Relaxed point defects in Ac2Pt (Pnma)

Each is one defect in a periodic cell, named by the atoms that it adds and removes. Nearby atoms may have rearranged, and its site needn't be the most stable one. Unless it was free, the lattice is the bulk crystal's, which may come from another functional.

One interstitial H atom (Ac16HPt8, net moment 1.2 μB), relaxed in r2SCAN with the lattice free:
25
Lattice="-14.9557 0 -7.1104 14.9629 -4.4204 -0.0152 -29.9259 0 0.0304" pbc="T T T"
Pt -28.03 -1.122 -7.024
Pt -13.067 -1.111 -7.039
Ac -29.367 -3.327 -5.42
Ac -14.405 -3.327 -5.445
Ac -33.029 -1.11 -5.41
Ac -18.066 -1.123 -5.425
Ac -6.94 -3.327 -5.298
Ac -21.897 -3.327 -5.242
Ac -10.589 -1.152 -5.195
Ac -25.552 -1.08 -5.18
Pt -20.563 -1.121 -3.628
Pt -5.6 -1.112 -3.644
Pt -24.45 -3.327 -3.506
Pt -9.43 -3.327 -3.448
Ac -4.51 -3.327 -1.89
Ac -19.546 -3.327 -1.796
Ac -23.063 -1.199 -1.825
Ac -8.1 -1.034 -1.841
Ac 3.023 -3.327 -1.651
Ac -0.664 -1.109 -1.657
Ac -11.928 -3.327 -1.641
Ac -15.627 -1.124 -1.642
H 8.056 -3.327 -0.794
Pt -2.001 -3.327 -0.068
Pt -16.974 -3.327 -0.04
